Relaxed structures: In0.5Ga0.5Sb/In0.125Al0.875As0.5Sb0.5 on GaSb(001)

Each layer is strained to the substrate's lattice, and an alloy is one quasirandom cell.

A superlattice of the two layers (Al21As14Ga12In15Sb34), relaxed in r2SCAN:
96
Lattice="8.6394 0 0 0 8.6394 0 0 0 36.9714" pbc="T T T"
Ga 4.335 4.342 0.683
Ga 8.609 4.428 0.68
Ga 4.37 8.597 0.689
In 8.586 8.533 0.789
Sb 2.153 4.347 2.173
Sb 6.47 4.408 2.263
Sb 2.286 8.627 2.291
Sb 6.346 8.544 2.43
In 2.204 2.208 3.964
In 6.443 2.209 3.995
In 2.216 6.444 4.002
Ga 6.411 6.422 3.975
Sb 8.527 6.472 5.538
Sb 0.012 2.153 5.669
Sb 4.425 6.379 5.703
Sb 4.316 2.277 5.793
Ga 4.366 4.362 7.389
In 8.606 4.358 7.355
In 4.356 8.618 7.373
In 8.59 8.588 7.357
Sb 2.257 4.422 8.954
Sb 6.393 4.32 9.074
Sb 2.149 8.538 9.064
Sb 6.478 0.01 9.182
In 2.19 2.197 10.643
Ga 2.194 6.442 10.639
Ga 6.443 2.197 10.671
Ga 6.45 6.452 10.651
Sb 0.005 6.381 12.135
Sb 8.544 2.276 12.241
Sb 4.321 6.479 12.236
Sb 4.41 2.153 12.349
Ga 4.351 4.354 13.821
Ga 8.594 4.365 13.838
Ga 4.353 8.597 13.845
In 8.626 8.615 13.809
Sb 2.166 4.323 15.303
Sb 2.25 0.01 15.425
Sb 6.458 4.418 15.427
Sb 6.408 8.534 15.49
In 2.212 2.213 17.131
In 6.434 2.166 17.094
In 2.181 6.441 17.111
Ga 6.447 6.465 17.103
Sb 8.533 6.403 18.711
Sb 8.622 2.244 18.799
Sb 4.418 6.482 18.786
Sb 4.344 2.152 18.932
Al 8.504 4.346 20.384
Al 4.444 4.367 20.379
Al 4.35 8.588 20.431
In 8.624 8.62 20.416
As 6.463 4.349 21.841
Sb 2.165 4.367 21.799
As 2.271 8.594 21.833
As 6.379 8.622 21.88
Al 6.382 2.163 23.14
Al 2.281 2.05 23.169
Al 6.457 6.492 23.218
Al 2.183 6.591 23.301
Sb 0.007 2.135 24.583
As 4.336 2.139 24.566
As 4.349 6.511 24.6
As 8.612 6.536 24.576
Al 4.312 4.319 25.853
Al 4.408 0.011 25.961
Al 0.025 4.452 25.959
Al 8.543 8.54 26.068
As 6.442 0.045 27.397
Sb 6.447 4.265 27.405
Sb 2.214 4.367 27.491
Sb 2.19 8.601 27.506
Al 6.451 2.033 28.872
Al 2.177 2.167 29
In 6.363 6.574 29.002
Al 2.309 6.48 29.128
Sb 4.357 2.111 30.532
Sb 8.589 2.202 30.457
Sb 0.056 6.423 30.551
As 4.274 6.524 30.635
Al 4.419 4.413 31.945
Al 8.501 4.292 32.092
Al 4.31 8.543 32.107
In 0.008 0.018 32.2
Sb 2.201 4.306 33.442
As 6.402 4.342 33.456
As 2.294 8.614 33.599
As 6.341 8.605 33.562
Al 6.318 2.17 34.789
Al 2.325 2.076 34.921
Al 6.433 6.456 34.872
Al 2.191 6.525 34.951
Sb 8.599 2.215 36.187
As 8.611 6.418 36.163
As 4.368 2.151 36.333
As 4.337 6.467 36.276
